Relaxed structures from a DFT study of these cases:
- interstitial Nb in Al3Nb (I4/mmm)
- Al vacancy in Al3Nb (I4/mmm)
- Nb on Al's site in Al3Nb (I4/mmm)
- interstitial Al in Al3Nb (I4/mmm)
- Nb vacancy in Al3Nb (I4/mmm)
- Al on Nb's site in Al3Nb (I4/mmm)

They can include metastable forms and reference structures, such as a clean host or a free molecule. Learned potentials proposed many of the starting structures, and made any amorphous part.

A periodic cell (Al193Nb64), relaxed in r2SCAN:
257
Lattice="0 0 -17.1583 0 -15.3384 8.5792 -15.3384 0 8.5792" pbc="T T T"
Al 0 -1.92 -15.003
Al -1.92 0 -15.003
Al 0 -3.839 -12.867
Nb -1.917 -1.917 -12.867
Al -3.839 0 -12.867
Al 0 0 -12.867
Al 0 -9.584 -10.72
Al -1.921 -7.671 -10.723
Al -3.84 -5.758 -10.726
Al 0 -5.762 -10.73
Al -5.758 -3.84 -10.726
Al -1.924 -3.845 -10.735
Al -7.671 -1.921 -10.723
Al -3.845 -1.924 -10.735
Al 0 -1.92 -10.731
Al -9.584 0 -10.72
Al -5.762 0 -10.73
Al -1.92 0 -10.731
Nb -3.843 -11.495 -8.573
Nb 0 -11.485 -8.556
Al -5.756 -9.582 -8.574
Al -1.925 -9.577 -8.568
Nb -3.84 -7.669 -8.578
Nb 0 -7.669 -8.578
Al -9.582 -5.756 -8.574
Al -5.756 -5.756 -8.581
Al -1.925 -5.762 -8.587
Nb 0 -3.853 -8.599
Nb -11.495 -3.843 -8.573
Nb -7.669 -3.84 -8.578
Nb -3.843 -3.843 -8.583
Al -9.577 -1.925 -8.568
Al -5.762 -1.925 -8.587
Al -1.934 -1.934 -8.632
Nb -11.485 0 -8.556
Nb -7.669 0 -8.578
Nb -3.853 0 -8.599
Al -1.934 -13.405 -8.523
Al -13.405 -1.934 -8.523
Nb 0 0 -8.542
Al 0 -2.139 -6.553
Al -2.139 0 -6.553
Al -3.845 -13.415 -6.42
Al 0 -13.419 -6.424
Al -5.758 -11.498 -6.43
Al -1.924 -11.494 -6.42
Al -7.667 -9.581 -6.432
Al -3.84 -9.581 -6.43
Al 0 -9.576 -6.425
Al -9.581 -7.667 -6.432
Al -5.758 -7.671 -6.432
Al -1.921 -7.667 -6.432
Al -11.498 -5.758 -6.43
Al -7.671 -5.758 -6.432
Al -3.85 -5.766 -6.433
Al 0 -5.755 -6.435
Al -1.96 -3.87 -6.439
Al -13.415 -3.845 -6.42
Al -9.581 -3.84 -6.43
Al -5.766 -3.85 -6.433
Al -3.87 -1.96 -6.439
Al -11.494 -1.924 -6.42
Al -7.667 -1.921 -6.432
Al -13.419 0 -6.424
Al -9.576 0 -6.425
Al -5.755 0 -6.435
Al 0 0 -5.443
Nb -9.585 -13.417 -4.288
Nb -5.755 -13.42 -4.288
Nb -1.917 -13.421 -4.288
Al -7.668 -11.5 -4.288
Al -3.839 -11.5 -4.288
Al 0 -11.499 -4.288
Nb -13.417 -9.585 -4.288
Nb -9.586 -9.586 -4.288
Nb -5.754 -9.585 -4.288
Nb -1.918 -9.584 -4.288
Al -11.5 -7.668 -4.288
Al -7.669 -7.669 -4.288
Al -3.838 -7.67 -4.288
Al 0 -7.668 -4.288
Nb -13.42 -5.755 -4.288
Nb -9.585 -5.754 -4.288
Nb -5.752 -5.752 -4.288
Nb -1.921 -5.753 -4.288
Al -11.5 -3.839 -4.288
Al -7.67 -3.838 -4.288
Al -3.829 -3.829 -4.288
Al 0 -3.847 -4.288
Nb -13.421 -1.917 -4.288
Nb -9.584 -1.918 -4.288
Nb -5.753 -1.921 -4.288
Nb -1.864 -1.864 -4.288
Al -11.499 0 -4.288
Al -7.668 0 -4.288
Al -3.847 0 -4.288
Al 0 0 -3.134
Al -3.845 -13.415 -2.155
Al 0 -13.419 -2.152
Al -1.924 -11.494 -2.155
Al 0 -9.576 -2.151
Al -13.415 -3.845 -2.155
Al -11.494 -1.924 -2.155
Al -13.419 0 -2.152
Al -9.576 0 -2.151
Al -11.469 -13.379 -2.137
Al -7.671 -13.417 -2.144
Al -13.379 -11.469 -2.137
Al -9.573 -11.489 -2.143
Al -5.758 -11.498 -2.146
Al -11.489 -9.573 -2.143
Al -7.667 -9.581 -2.144
Al -3.84 -9.581 -2.146
Al -13.417 -7.671 -2.144
Al -9.581 -7.667 -2.144
Al -5.757 -7.671 -2.144
Al -1.921 -7.667 -2.144
Al -11.498 -5.758 -2.146
Al -7.671 -5.757 -2.144
Al -3.85 -5.766 -2.143
Al 0 -5.755 -2.141
Al -1.96 -3.87 -2.137
Al -9.581 -3.84 -2.146
Al -5.766 -3.85 -2.143
Al -3.87 -1.96 -2.137
Al -7.667 -1.921 -2.144
Al -5.755 0 -2.141
Al 0 -2.139 -2.023
Al -2.139 0 -2.023
Al -1.934 -13.405 -0.053
Al -13.405 -1.934 -0.053
Al -9.577 -13.414 0.011
Al -5.762 -13.414 -0.007
Nb -11.495 -11.495 0.006
Nb -7.669 -11.499 0.002
Nb -3.843 -11.495 -0.003
Nb 0 -11.485 -0.02
Al -13.414 -9.577 0.011
Al -9.582 -9.582 0.005
Al -5.756 -9.582 -0.002
Al -1.925 -9.577 -0.007
Nb -11.499 -7.669 0.002
Nb -7.669 -7.669 0.002
Nb -3.84 -7.669 0.002
Nb 0 -7.669 0.002
Al -13.414 -5.762 -0.007
Al -9.582 -5.756 -0.002
Al -5.756 -5.756 0.005
Al -1.925 -5.762 0.011
Nb 0 -3.853 0.023
Nb -11.495 -3.843 -0.003
Nb -7.669 -3.84 0.002
Nb -3.843 -3.843 0.006
Al -9.577 -1.925 -0.007
Al -5.762 -1.925 0.011
Nb -11.485 0 -0.02
Nb -7.669 0 0.002
Nb -3.853 0 0.023
Nb 0 0 -0.033
Al -13.405 -13.405 0.056
Al -1.934 -1.934 0.056
Al 0 -13.199 2.026
Al -13.199 0 2.026
Al -7.667 -13.417 2.147
Al -3.87 -13.379 2.14
Al -9.581 -11.498 2.149
Al -5.766 -11.489 2.146
Al -1.96 -11.469 2.14
Al -11.498 -9.581 2.149
Al -7.671 -9.581 2.147
Al -3.85 -9.572 2.146
Al 0 -9.584 2.144
Al -13.417 -7.667 2.147
Al -9.581 -7.671 2.147
Al -5.758 -7.667 2.147
Al -1.921 -7.671 2.147
Al -11.489 -5.766 2.146
Al -7.667 -5.758 2.147
Al -3.84 -5.758 2.149
Al -13.379 -3.87 2.14
Al -9.572 -3.85 2.146
Al -5.758 -3.84 2.149
Al -11.469 -1.96 2.14
Al -7.671 -1.921 2.147
Al -9.584 0 2.144
Al -11.494 -13.415 2.159
Al -13.415 -11.494 2.159
Al 0 -5.762 2.154
Al -1.924 -3.845 2.159
Al -3.845 -1.924 2.159
Al -5.762 0 2.154
Nb -1.864 -13.475 4.291
Nb -13.421 -13.421 4.291
Nb -9.584 -13.42 4.291
Nb -5.753 -13.417 4.291
Al -11.5 -11.5 4.291
Al -7.67 -11.5 4.291
Al -3.829 -11.509 4.291
Al 0 -11.491 4.291
Nb -13.42 -9.584 4.291
Nb -9.585 -9.585 4.291
Nb -5.752 -9.586 4.291
Nb -1.921 -9.585 4.291
Al -11.5 -7.67 4.291
Al -7.669 -7.669 4.291
Al -3.838 -7.668 4.291
Al 0 -7.67 4.291
Nb -13.417 -5.753 4.291
Nb -9.586 -5.752 4.291
Nb -5.754 -5.754 4.291
Nb -1.918 -5.755 4.291
Al -11.509 -3.829 4.291
Al -7.668 -3.838 4.291
Al -3.839 -3.839 4.291
Nb -13.475 -1.864 4.291
Nb -9.585 -1.921 4.291
Nb -5.755 -1.918 4.291
Al -11.491 0 4.291
Al -7.67 0 4.291
Al -11.494 -13.415 6.424
Al -7.667 -13.417 6.435
Al -3.87 -13.379 6.442
Al -13.415 -11.494 6.424
Al -9.581 -11.498 6.433
Al -5.766 -11.489 6.436
Al -1.96 -11.469 6.442
Al -11.498 -9.581 6.433
Al -7.671 -9.581 6.435
Al -3.85 -9.573 6.436
Al -13.417 -7.667 6.435
Al -9.581 -7.671 6.435
Al -5.757 -7.667 6.435
Al -11.489 -5.766 6.436
Al -7.667 -5.757 6.435
Al -13.379 -3.87 6.442
Al -9.573 -3.85 6.436
Al -11.469 -1.96 6.442
Al 0 -13.2 6.556
Al -13.2 0 6.556
Al -13.405 -13.405 8.526
Al -9.577 -13.414 8.572
Al -5.762 -13.414 8.59
Nb -11.495 -11.495 8.576
Nb -7.669 -11.499 8.581
Al -13.414 -9.577 8.572
Al -9.582 -9.582 8.577
Nb -11.499 -7.669 8.581
Nb -7.669 -7.669 8.581
Al -13.414 -5.762 8.59
Al -11.469 -13.379 10.719
Al -7.671 -13.417 10.726
Al -13.379 -11.469 10.719
Al -9.572 -11.489 10.725
Al -11.489 -9.572 10.725
Al -13.417 -7.671 10.726
Nb -13.475 -13.475 12.87
Al -11.509 -11.509 12.87

A periodic cell (Al192Nb65), relaxed in r2SCAN:
257
Lattice="0 0 -17.1583 0 -15.3384 8.5792 -15.3384 0 8.5792" pbc="T T T"
Al -0.059 -2.02 -14.999
Al -1.924 -0.039 -15.03
Al -0.006 -3.85 -12.855
Nb -1.926 -1.931 -12.867
Al -0.035 -9.514 -10.75
Al -1.942 -7.636 -10.736
Al -3.852 -5.738 -10.728
Al -0.006 -5.745 -10.724
Al -5.76 -3.827 -10.727
Al -1.926 -3.834 -10.728
Al -7.675 -1.91 -10.726
Al -3.84 -1.915 -10.733
Al -0.003 -1.923 -10.721
Al -5.753 -0.001 -10.732
Al -1.919 0 -10.739
Nb -3.808 -11.498 -8.592
Nb -0.04 -11.282 -8.577
Al -5.749 -9.587 -8.576
Al -1.959 -9.507 -8.573
Nb -7.669 -7.672 -8.574
Nb -3.859 -7.644 -8.581
Nb -0.009 -7.621 -8.583
Al -9.578 -5.761 -8.575
Al -5.763 -5.746 -8.583
Al -1.931 -5.735 -8.586
Nb -7.669 -3.838 -8.579
Nb -3.845 -3.833 -8.587
Nb -0.004 -3.83 -8.584
Al -9.583 -1.928 -8.595
Al -5.753 -1.92 -8.595
Al -1.925 -1.919 -8.595
Nb -7.665 -0.008 -8.578
Nb -3.842 -0.001 -8.597
Nb -0.001 0.001 -8.598
Nb -11.512 -0.003 -8.511
Al -3.804 -13.421 -6.462
Al -0.097 -13.421 -6.472
Al -1.924 -11.464 -6.451
Al -0.01 -1.936 -6.461
Al -1.941 -0.016 -6.479
Al -5.743 -11.51 -6.438
Al -7.668 -9.596 -6.431
Al -3.847 -9.573 -6.435
Al -0.059 -9.483 -6.42
Al -9.584 -7.676 -6.431
Al -5.761 -7.67 -6.434
Al -1.95 -7.627 -6.431
Al -11.496 -5.76 -6.429
Al -7.667 -5.763 -6.431
Al -3.853 -5.748 -6.438
Al -0.004 -5.748 -6.438
Al -13.413 -3.855 -6.427
Al -9.567 -3.857 -6.428
Al -5.751 -3.851 -6.439
Al -1.931 -3.84 -6.445
Al -11.456 -1.97 -6.415
Al -7.631 -1.959 -6.431
Al -3.849 -1.931 -6.45
Al -13.47 -0.305 -6.364
Al -9.5 -0.123 -6.424
Al -5.762 -0.004 -6.441
Al -0.041 -0.044 -4.402
Al -3.831 -15.337 -4.307
Nb -9.608 -13.421 -4.27
Nb -5.752 -13.421 -4.295
Nb -1.902 -13.421 -4.315
Al -7.676 -11.508 -4.289
Al -3.831 -11.506 -4.307
Nb -9.592 -9.591 -4.284
Nb -5.756 -9.593 -4.293
Nb -1.926 -9.573 -4.287
Al -11.501 -7.667 -4.292
Al -7.672 -7.679 -4.29
Al -3.847 -7.67 -4.285
Al -0.006 -7.654 -4.276
Nb -13.417 -5.753 -4.288
Nb -9.58 -5.76 -4.285
Nb -5.761 -5.762 -4.29
Nb -1.931 -5.756 -4.294
Al -11.488 -3.852 -4.275
Al -7.664 -3.851 -4.277
Al -3.849 -3.853 -4.301
Al -0.012 -3.851 -4.302
Nb -13.407 -1.951 -4.256
Nb -9.563 -1.939 -4.268
Nb -5.754 -1.935 -4.291
Nb -1.946 -1.949 -4.321
Al -15.335 -0.019 -4.279
Al -11.468 -0.02 -4.262
Al -7.642 -0.019 -4.266
Al -3.86 -0.025 -4.308
Al -3.838 -13.421 -2.161
Al -5.753 -11.503 -2.153
Al -1.919 -11.504 -2.16
Al -13.437 -11.357 -2.197
Al -3.84 -9.589 -2.154
Al -13.419 -7.641 -2.152
Al -1.942 -3.868 -2.157
Al -3.863 -1.953 -2.155
Al -0.035 -1.99 -2.171
Al -1.962 -0.107 -2.166
Al -9.611 -15.334 -2.138
Al -11.575 -13.421 -2.098
Al -7.669 -13.421 -2.149
Al -9.611 -11.508 -2.138
Al -11.49 -9.564 -2.139
Al -7.675 -9.593 -2.147
Al -0.003 -9.581 -2.142
Al -9.58 -7.662 -2.144
Al -5.76 -7.677 -2.148
Al -1.926 -7.67 -2.149
Al -7.67 -5.758 -2.142
Al -3.852 -5.766 -2.149
Al -0.006 -5.759 -2.145
Al -11.494 -5.749 -2.139
Al -5.762 -3.852 -2.143
Al -13.417 -3.841 -2.136
Al -9.576 -3.838 -2.133
Al -11.492 -1.926 -2.128
Al -7.657 -1.924 -2.132
Al -13.413 -0.003 -2.148
Al -9.569 -0.01 -2.116
Al -5.734 -0.002 -2.139
Nb -14.094 -13.421 -0.751
Al -9.568 -13.421 -0.071
Al -5.757 -13.421 -0.01
Al -1.924 -13.421 -0.028
Nb -7.665 -11.496 0.001
Nb -3.842 -11.503 -0.018
Nb -0.001 -11.505 -0.019
Al -9.583 -9.576 -0.016
Al -5.753 -9.584 -0.016
Al -1.925 -9.585 -0.015
Al -13.403 -9.511 -0.032
Nb -7.669 -7.666 0
Nb -3.845 -7.67 -0.008
Nb -0.004 -7.674 -0.005
Nb -11.489 -7.646 0.005
Al -5.763 -5.757 -0.004
Al -1.931 -5.768 -0.006
Al -13.418 -5.737 0.001
Al -9.578 -5.743 0.005
Nb -3.859 -3.859 -0.002
Nb -0.009 -3.883 -0.004
Nb -11.499 -3.831 0.006
Nb -7.669 -3.832 0.006
Al -1.959 -1.997 0.007
Al -13.42 -1.918 -0.004
Al -9.583 -1.914 0.011
Al -5.749 -1.917 0.003
Nb -0.04 -0.221 0.002
Nb -3.808 -0.006 -0.013
Nb -11.512 -11.501 0.068
Al -13.05 -13.421 1.373
Al -7.681 -13.421 2.149
Al -3.859 -13.421 2.111
Al -0.017 -13.421 2.103
Al -5.762 -11.5 2.138
Al -1.941 -11.487 2.1
Al -3.849 -9.573 2.129
Al -0.01 -9.568 2.118
Al -7.631 -9.545 2.148
Al -5.751 -7.653 2.14
Al -1.931 -7.664 2.134
Al -3.853 -5.756 2.141
Al -0.004 -5.756 2.141
Al -11.496 -5.744 2.15
Al -7.667 -5.741 2.148
Al -1.95 -3.877 2.149
Al -13.42 -3.837 2.142
Al -9.584 -3.828 2.149
Al -5.761 -3.833 2.145
Al -11.505 -1.917 2.145
Al -7.668 -1.908 2.148
Al -3.847 -1.931 2.144
Al -13.429 -0.002 2.133
Al -9.5 -11.38 2.155
Al -13.47 -11.199 2.215
Al -11.456 -9.534 2.164
Al -13.413 -7.649 2.152
Al -9.567 -7.647 2.151
Al -10.981 -13.421 2.307
Nb -13.398 -13.421 4.215
Nb -1.99 -13.421 4.187
Al -0.041 -11.459 4.177
Nb -5.748 -13.421 4.287
Al -15.335 -11.485 4.3
Al -11.468 -11.484 4.317
Al -7.642 -11.485 4.314
Al -3.86 -11.479 4.271
Nb -13.407 -9.553 4.323
Nb -9.563 -9.564 4.311
Nb -5.754 -9.569 4.288
Nb -1.946 -9.555 4.258
Al -11.488 -7.652 4.304
Al -7.664 -7.653 4.302
Al -3.849 -7.651 4.278
Al -0.012 -7.653 4.278
Nb -13.417 -5.75 4.291
Nb -9.58 -5.743 4.295
Nb -5.761 -5.742 4.289
Nb -1.931 -5.748 4.285
Al -11.501 -3.837 4.287
Al -7.672 -3.824 4.289
Al -3.847 -3.834 4.294
Nb -13.43 -1.936 4.274
Nb -9.592 -1.913 4.295
Nb -5.756 -1.911 4.286
Al -11.521 -0.004 4.284
Nb -9.515 -13.421 4.371
Al -0.31 -13.421 6.042
Al -15.329 -13.421 6.409
Al -11.49 -13.421 6.443
Al -3.807 -13.421 6.42
Al -13.413 -11.501 6.431
Al -5.734 -11.502 6.441
Al -1.962 -11.397 6.413
Al -7.657 -9.58 6.448
Al -3.863 -9.551 6.424
Al -13.417 -7.663 6.443
Al -9.576 -7.666 6.446
Al -5.762 -7.652 6.436
Al -11.494 -5.755 6.44
Al -7.67 -5.745 6.437
Al -13.419 -3.862 6.427
Al -9.58 -3.842 6.435
Al -11.49 -1.94 6.44
Al -13.437 -0.147 6.382
Al -7.642 -13.421 6.46
Al -9.569 -11.494 6.463
Al -11.492 -9.578 6.451
Al -1.77 -13.421 8.481
Al -13.403 -1.992 8.547
Nb -11.505 -15.335 8.585
Nb -7.66 -15.336 8.589
Al -13.422 -13.421 8.568
Al -9.58 -13.421 8.592
Al -5.725 -13.421 8.581
Nb -11.505 -11.507 8.585
Nb -7.66 -11.506 8.589
Al -13.42 -9.586 8.575
Al -9.583 -9.59 8.591
Nb -11.499 -7.673 8.585
Al -13.418 -5.767 8.581
Nb -11.489 -3.857 8.585
Al -9.592 -15.333 10.733
Al -5.743 -15.332 10.72
Al -11.52 -13.421 10.738
Al -7.667 -13.421 10.729
Al -13.429 -11.502 10.712
Al -9.592 -11.509 10.733
Al -11.505 -9.587 10.724
Al -13.42 -7.667 10.721
Al -7.676 -15.334 12.869
Nb -13.473 -13.421 12.896
Al -11.521 -11.5 12.864
Nb -13.43 -9.568 12.853

A periodic cell (Al192Nb65), relaxed in r2SCAN:
257
Lattice="0 0 -17.1583 0 -15.3384 8.5792 -15.3384 0 8.5792" pbc="T T T"
Al 0 -1.94 -15.013
Al -1.94 0 -15.013
Al 0 -7.662 -12.863
Nb -1.92 -5.752 -12.864
Al 0 -3.839 -12.876
Nb -5.752 -1.92 -12.864
Nb -1.915 -1.915 -12.873
Al -7.662 0 -12.863
Al -3.839 0 -12.876
Al 0 0 -12.898
Al 0 -9.58 -10.723
Al -1.921 -7.665 -10.722
Al -3.839 -5.754 -10.725
Al 0 -5.756 -10.728
Al -5.754 -3.839 -10.725
Al -1.921 -3.841 -10.734
Al -7.665 -1.921 -10.722
Al -3.841 -1.921 -10.734
Al 0 -1.915 -10.735
Al -9.58 0 -10.723
Al -5.756 0 -10.728
Al -1.915 0 -10.735
Nb -3.852 -11.486 -8.57
Al -5.761 -9.577 -8.568
Al -1.931 -9.563 -8.565
Nb -7.669 -7.669 -8.577
Nb -3.843 -7.664 -8.577
Nb 0 -7.661 -8.577
Al -9.577 -5.761 -8.568
Al -5.754 -5.754 -8.579
Al -1.923 -5.757 -8.585
Nb -11.486 -3.852 -8.57
Nb -7.664 -3.843 -8.577
Nb -3.839 -3.839 -8.579
Nb 0 -3.842 -8.588
Al -9.563 -1.931 -8.565
Al -5.757 -1.923 -8.585
Al -1.931 -1.931 -8.625
Nb -7.661 0 -8.577
Nb -3.842 0 -8.588
Nb 0 0 -8.555
Nb 0 -11.444 -8.535
Nb -11.444 0 -8.535
Al 0 -2.071 -6.534
Al -2.071 0 -6.534
Al -3.842 -13.411 -6.427
Al 0 -13.398 -6.434
Al -5.758 -11.496 -6.429
Al -1.928 -11.496 -6.427
Al -7.668 -9.58 -6.432
Al -3.842 -9.58 -6.429
Al 0 -9.574 -6.424
Al -9.58 -7.668 -6.432
Al -5.758 -7.671 -6.432
Al -1.923 -7.668 -6.431
Al -11.496 -5.758 -6.429
Al -7.671 -5.758 -6.432
Al -3.849 -5.766 -6.435
Al 0 -5.766 -6.439
Al -1.946 -3.867 -6.436
Al -13.411 -3.842 -6.427
Al -9.58 -3.842 -6.429
Al -5.766 -3.849 -6.435
Al -11.496 -1.928 -6.427
Al -7.668 -1.923 -6.431
Al -3.867 -1.946 -6.436
Al -13.398 0 -6.434
Al -9.574 0 -6.424
Al -5.766 0 -6.439
Al 0 0 -5.172
Nb -9.568 -13.409 -4.293
Nb -5.752 -13.418 -4.285
Nb -1.915 -13.423 -4.294
Al -7.663 -11.496 -4.291
Al -3.836 -11.502 -4.293
Al 0 -11.5 -4.297
Nb -13.409 -9.568 -4.293
Nb -9.58 -9.58 -4.289
Nb -5.753 -9.585 -4.287
Nb -1.92 -9.586 -4.285
Al -11.496 -7.663 -4.291
Al -7.669 -7.669 -4.291
Al -3.842 -7.676 -4.291
Al 0 -7.676 -4.284
Nb -13.418 -5.752 -4.285
Nb -9.585 -5.753 -4.287
Nb -5.758 -5.758 -4.289
Nb -1.929 -5.77 -4.293
Al 0 -3.872 -4.331
Al -11.502 -3.836 -4.293
Al -7.676 -3.842 -4.291
Al -3.839 -3.839 -4.309
Nb -13.423 -1.915 -4.294
Nb -9.586 -1.92 -4.285
Nb -5.77 -1.929 -4.293
Nb -1.889 -1.889 -4.253
Al -11.5 0 -4.297
Al -7.676 0 -4.284
Al -3.872 0 -4.331
Nb 0 0 -2.709
Al -3.841 -13.417 -2.155
Al 0 -13.423 -2.156
Al -1.921 -11.497 -2.155
Al -13.417 -3.841 -2.155
Al -11.497 -1.921 -2.155
Al -13.423 0 -2.156
Al -7.665 -13.417 -2.143
Al -11.416 -13.336 -2.141
Al -9.553 -11.471 -2.143
Al -5.754 -11.5 -2.146
Al -13.336 -11.416 -2.141
Al -11.471 -9.553 -2.143
Al -7.661 -9.577 -2.143
Al -3.839 -9.585 -2.146
Al 0 -9.582 -2.149
Al -13.417 -7.665 -2.143
Al -9.577 -7.661 -2.143
Al -5.762 -7.677 -2.143
Al -1.921 -7.673 -2.143
Al -11.5 -5.754 -2.146
Al -7.677 -5.762 -2.143
Al -3.867 -5.785 -2.143
Al 0 -5.759 -2.143
Al -5.785 -3.867 -2.143
Al -2.002 -3.922 -2.141
Al -9.585 -3.839 -2.146
Al 0 -2.341 -2.09
Al -3.922 -2.002 -2.141
Al -7.673 -1.921 -2.143
Al -9.582 0 -2.149
Al -5.759 0 -2.143
Al -2.341 0 -2.09
Nb 0 0 -0.078
Al -13.407 -13.407 -0.041
Al -9.563 -13.408 0.014
Al -5.757 -13.415 -0.006
Al -1.931 -13.408 -0.046
Nb -11.486 -11.486 0.01
Nb -7.664 -11.495 0.002
Nb -3.839 -11.499 0.001
Nb 0 -11.496 -0.009
Al -13.408 -9.563 0.014
Al -9.577 -9.577 0.011
Al -5.754 -9.585 0.001
Al -1.923 -9.581 -0.006
Nb -11.495 -7.664 0.002
Nb -7.669 -7.669 0.002
Nb -3.843 -7.674 0.002
Nb 0 -7.677 0.002
Al -13.415 -5.757 -0.006
Al -9.585 -5.754 0.001
Al -5.761 -5.761 0.011
Al -1.931 -5.775 0.014
Nb -3.852 -3.852 0.01
Nb 0 -3.895 0.044
Nb -11.499 -3.839 0.001
Nb -7.674 -3.843 0.002
Al -13.408 -1.931 -0.046
Al -9.581 -1.923 -0.006
Al -5.775 -1.931 0.014
Al -1.932 -1.932 -0.041
Nb -11.496 0 -0.009
Nb -7.677 0 0.002
Nb -3.895 0 0.044
Al 0 -13.267 2.045
Al -13.267 0 2.045
Al -7.668 -13.415 2.149
Al -3.867 -13.393 2.143
Al -5.766 -11.49 2.144
Al -1.946 -11.471 2.143
Al -7.671 -9.58 2.148
Al -3.849 -9.572 2.144
Al 0 -9.572 2.14
Al -13.415 -7.668 2.149
Al -9.58 -7.671 2.148
Al -5.758 -7.668 2.148
Al -1.923 -7.67 2.149
Al -11.49 -5.766 2.144
Al -7.668 -5.758 2.148
Al -13.393 -3.867 2.143
Al -9.572 -3.849 2.144
Al -11.471 -1.946 2.143
Al -7.67 -1.923 2.149
Al -9.572 0 2.14
Al -11.496 -13.411 2.152
Al -13.411 -11.496 2.152
Al -9.58 -11.496 2.15
Al -11.496 -9.58 2.15
Al -3.842 -5.758 2.15
Al 0 -5.765 2.156
Al -5.758 -3.842 2.15
Al -1.928 -3.842 2.152
Al -3.842 -1.928 2.152
Al -5.765 0 2.156
Al 0 -11.466 4.248
Al -11.466 0 4.248
Nb -13.423 -13.423 4.286
Nb -9.586 -13.418 4.294
Nb -5.77 -13.409 4.287
Nb -1.889 -13.449 4.326
Al -11.502 -11.502 4.286
Al -7.676 -11.496 4.288
Al -3.839 -11.499 4.271
Nb -13.418 -9.586 4.294
Nb -9.585 -9.585 4.292
Nb -5.758 -9.58 4.291
Nb -1.929 -9.568 4.287
Al -11.496 -7.676 4.288
Al -7.669 -7.669 4.288
Al -3.842 -7.663 4.288
Nb -13.409 -5.77 4.287
Nb -9.58 -5.758 4.291
Nb -5.753 -5.753 4.292
Al -11.499 -3.839 4.271
Al -7.663 -3.842 4.288
Al -3.836 -3.836 4.286
Nb -13.449 -1.889 4.326
Nb -9.568 -1.929 4.287
Al -11.497 -13.417 6.424
Al -7.673 -13.417 6.436
Al -3.922 -13.336 6.439
Al -13.417 -11.497 6.424
Al -9.585 -11.5 6.434
Al -5.785 -11.471 6.436
Al -2.002 -11.416 6.439
Al -11.5 -9.585 6.434
Al -7.677 -9.577 6.436
Al -3.867 -9.553 6.436
Al -13.417 -7.673 6.436
Al -9.577 -7.677 6.436
Al -5.762 -7.661 6.436
Al -11.471 -5.785 6.436
Al -7.661 -5.762 6.436
Al -13.336 -3.922 6.439
Al -9.553 -3.867 6.436
Al -11.416 -2.002 6.439
Al 0 -12.997 6.49
Al -12.997 0 6.49
Al -13.408 -13.408 8.533
Al -1.932 -13.407 8.538
Al -13.407 -1.932 8.538
Al -9.581 -13.415 8.573
Al -5.775 -13.408 8.593
Nb -11.499 -11.499 8.58
Nb -7.674 -11.495 8.582
Al -13.415 -9.581 8.573
Al -9.585 -9.585 8.58
Nb -11.495 -7.674 8.582
Al -13.408 -5.775 8.593
Al -11.471 -13.393 10.722
Al -7.67 -13.415 10.728
Al -13.393 -11.471 10.722
Al -9.572 -11.49 10.724
Al -11.49 -9.572 10.724
Al -13.415 -7.67 10.728
Al -11.499 -11.499 12.85
Nb -13.449 -13.449 12.905
